Relaxed structures: Fm-3m NaCl(100) on P4/nmm LaSF(001)

5 cells of NaCl(100) on 5 of LaSF(001), with [03-1] along [120]; the film is strained by +2.9% and +2.9% in the plane and −1.0% along its normal. The learned potential PET-MAD placed the film on the substrate, for up to three pairs of terminations. DFT then relaxed up to 6 Å on each side of the interface, with the rest of the substrate held and the rest of the film rigid, and the same atoms of each slab alone.

The interface (35 Cl, 30 F, 30 La, 35 Na and 30 S atoms), relaxed in r2SCAN+rVV10:
160
Lattice="4.0386 8.0772 0 -8.0772 4.0386 0 0 0 51.84" pbc="T T F"
S -6.056 4.04 6.675
S -2.017 4.04 6.675
S -6.056 8.078 6.675
S -2.017 8.078 6.675
S 2.022 8.078 6.675
La 0.004 2.014 7.571
La -4.034 6.053 7.571
La 0.004 6.053 7.571
La -4.034 10.092 7.571
La 0.004 10.092 7.571
F -2.017 2.016 9.186
F -4.033 4.034 9.188
F 0.006 4.034 9.188
F -6.055 6.054 9.186
F -2.017 6.054 9.186
F 2.022 6.054 9.186
F -4.033 8.072 9.188
F 0.006 8.072 9.188
F -2.017 10.093 9.186
F -4.033 12.111 9.188
La -6.056 4.037 10.792
La -2.017 4.037 10.792
La -6.056 8.076 10.792
La -2.017 8.076 10.792
La 2.022 8.076 10.792
S -4.039 2.019 11.616
S 0 2.019 11.616
S -4.039 6.058 11.616
S 0 6.058 11.616
S -4.039 10.097 11.616
S -6.058 4.039 13.721
S -2.019 4.039 13.721
S 2.019 4.039 13.721
S -2.019 8.077 13.721
S 2.019 8.077 13.721
La -4.039 2.019 14.543
La 0 2.019 14.543
La -4.039 6.058 14.543
La 0 6.058 14.543
La -4.039 10.097 14.543
F 0 0 16.135
F -2.019 2.019 16.135
F -4.039 4.039 16.135
F 0 4.039 16.135
F -6.058 6.058 16.135
F -2.019 6.058 16.135
F 2.019 6.058 16.135
F -4.039 8.077 16.135
F 0 8.077 16.135
F -2.019 10.096 16.135
La -6.058 4.039 17.726
La -2.019 4.039 17.726
La 2.019 4.039 17.726
La -2.019 8.077 17.726
La 2.019 8.077 17.726
S -4.039 2.019 18.548
S 0 2.019 18.548
S -4.039 6.058 18.548
S 0 6.058 18.548
S -4.039 10.097 18.548
S -6.058 4.039 20.654
S -2.019 4.039 20.654
S 2.019 4.039 20.654
S -2.019 8.077 20.654
S 2.019 8.077 20.654
La -0.002 6.06 21.448
La -4.047 2.034 21.488
La 0.006 2.007 21.479
La -4.049 6.049 21.485
La -4.023 10.104 21.48
F -2.014 2.02 23.042
F -4.039 8.078 23.044
F -4.038 4.057 23.062
F -0.003 4.054 23.071
F -6.081 6.058 23.071
F -2.004 6.065 23.067
F 2.014 6.054 23.07
F 0.007 8.068 23.066
F -2.009 10.097 23.068
F -4.037 12.098 23.078
La -2.02 4.044 24.625
La 2.019 4.039 24.603
La -2.016 8.082 24.629
La 2.02 8.078 24.613
La -6.063 4.045 24.818
S -0.051 2 25.527
S -4.001 2.057 25.503
S -4.064 6.089 25.508
S -4.004 10.043 25.534
S 0.003 6.077 25.588
Cl -6.154 4.213 28.065
Na -0.944 0.727 28.626
Cl -0.634 3.525 28.639
Na -3.406 3.786 28.63
Na -0.147 6.29 28.591
Na -2.656 9.547 28.606
Cl 2.612 5.867 28.692
Cl -2.918 6.791 28.698
Na -5.715 7.089 28.652
Cl 0.296 9.052 28.737
Cl -0.9 0.66 31.373
Na -0.579 3.504 31.367
Cl -3.439 3.889 31.375
Na -6.209 4.276 31.408
Na 2.647 5.899 31.384
Cl -0.157 6.291 31.428
Na -2.951 6.729 31.386
Cl -5.819 7.055 31.37
Na 0.25 9.102 31.4
Cl -2.587 9.593 31.378
Na -0.967 0.654 34.146
Cl -0.563 3.481 34.146
Na -3.39 3.885 34.146
Cl -6.218 4.288 34.146
Cl 2.667 5.904 34.146
Na -0.16 6.308 34.146
Cl -2.987 6.712 34.146
Na -5.814 7.115 34.146
Cl 0.244 9.135 34.146
Na -2.583 9.539 34.146
Cl -0.967 0.654 36.895
Na -0.563 3.481 36.895
Cl -3.39 3.885 36.895
Na -6.218 4.288 36.895
Na 2.667 5.904 36.895
Cl -0.16 6.308 36.895
Na -2.987 6.712 36.895
Cl -5.814 7.115 36.895
Na 0.244 9.135 36.895
Cl -2.583 9.539 36.895
Na -0.967 0.654 39.644
Cl -0.563 3.481 39.644
Na -3.39 3.885 39.644
Cl -6.218 4.288 39.644
Cl 2.667 5.904 39.644
Na -0.16 6.308 39.644
Cl -2.987 6.712 39.644
Na -5.814 7.115 39.644
Cl 0.244 9.135 39.644
Na -2.583 9.539 39.644
Cl -0.966 0.652 42.384
Na -0.549 3.487 42.414
Cl -3.389 3.883 42.384
Na -6.203 4.295 42.414
Na 2.682 5.911 42.414
Cl -0.159 6.306 42.384
Na -2.972 6.718 42.414
Cl -5.813 7.114 42.384
Na 0.259 9.141 42.414
Cl -2.582 9.537 42.384
Na -0.961 0.655 45.095
Na -3.385 3.885 45.095
Na -0.154 6.309 45.095
Na -5.808 7.116 45.095
Na -2.577 9.539 45.095
Cl -0.559 3.479 45.196
Cl -6.213 4.287 45.196
Cl 2.672 5.902 45.196
Cl -2.982 6.71 45.196
Cl 0.249 9.133 45.196

The strained slab of Fm-3m NaCl(100) alone (35 Cl and 35 Na atoms), relaxed in r2SCAN+rVV10:
70
Lattice="4.0386 8.0772 0 -8.0772 4.0386 0 0 0 30.24" pbc="T T F"
Cl -0.563 3.486 6.821
Cl -6.215 4.297 6.823
Cl 2.668 5.91 6.819
Cl -2.984 6.719 6.827
Cl 0.245 9.139 6.825
Na -0.96 0.658 6.926
Na -3.383 3.892 6.924
Na -0.154 6.316 6.926
Na -5.809 7.123 6.922
Na -2.578 9.548 6.923
Cl -0.974 0.661 9.628
Na -0.569 3.488 9.596
Cl -3.397 3.892 9.63
Na -6.218 4.296 9.595
Na 2.663 5.916 9.594
Cl -0.165 6.312 9.631
Na -2.996 6.722 9.597
Cl -5.819 7.126 9.63
Na 0.24 9.139 9.597
Cl -2.59 9.549 9.629
Na -0.975 0.662 12.371
Cl -0.571 3.489 12.371
Na -3.398 3.893 12.371
Cl -6.225 4.297 12.371
Cl 2.66 5.912 12.371
Na -0.167 6.316 12.371
Cl -2.994 6.72 12.371
Na -5.821 7.124 12.371
Cl 0.237 9.143 12.371
Na -2.59 9.547 12.371
Cl -0.975 0.662 15.12
Na -0.571 3.489 15.12
Cl -3.398 3.893 15.12
Na -6.225 4.297 15.12
Na 2.66 5.912 15.12
Cl -0.167 6.316 15.12
Na -2.994 6.72 15.12
Cl -5.821 7.124 15.12
Na 0.237 9.143 15.12
Cl -2.59 9.547 15.12
Na -0.975 0.662 17.869
Cl -0.571 3.489 17.869
Na -3.398 3.893 17.869
Cl -6.225 4.297 17.869
Cl 2.66 5.912 17.869
Na -0.167 6.316 17.869
Cl -2.994 6.72 17.869
Na -5.821 7.124 17.869
Cl 0.237 9.143 17.869
Na -2.59 9.547 17.869
Cl -0.974 0.661 20.609
Na -0.557 3.496 20.639
Cl -3.397 3.892 20.609
Na -6.211 4.303 20.639
Na 2.674 5.919 20.639
Cl -0.166 6.315 20.609
Na -2.98 6.727 20.639
Cl -5.82 7.122 20.609
Na 0.251 9.15 20.639
Cl -2.59 9.546 20.609
Na -0.969 0.663 23.32
Na -3.392 3.894 23.32
Na -0.161 6.317 23.32
Na -5.815 7.125 23.32
Na -2.584 9.548 23.32
Cl -0.567 3.487 23.421
Cl -6.221 4.295 23.421
Cl 2.664 5.91 23.421
Cl -2.99 6.718 23.421
Cl 0.241 9.141 23.421
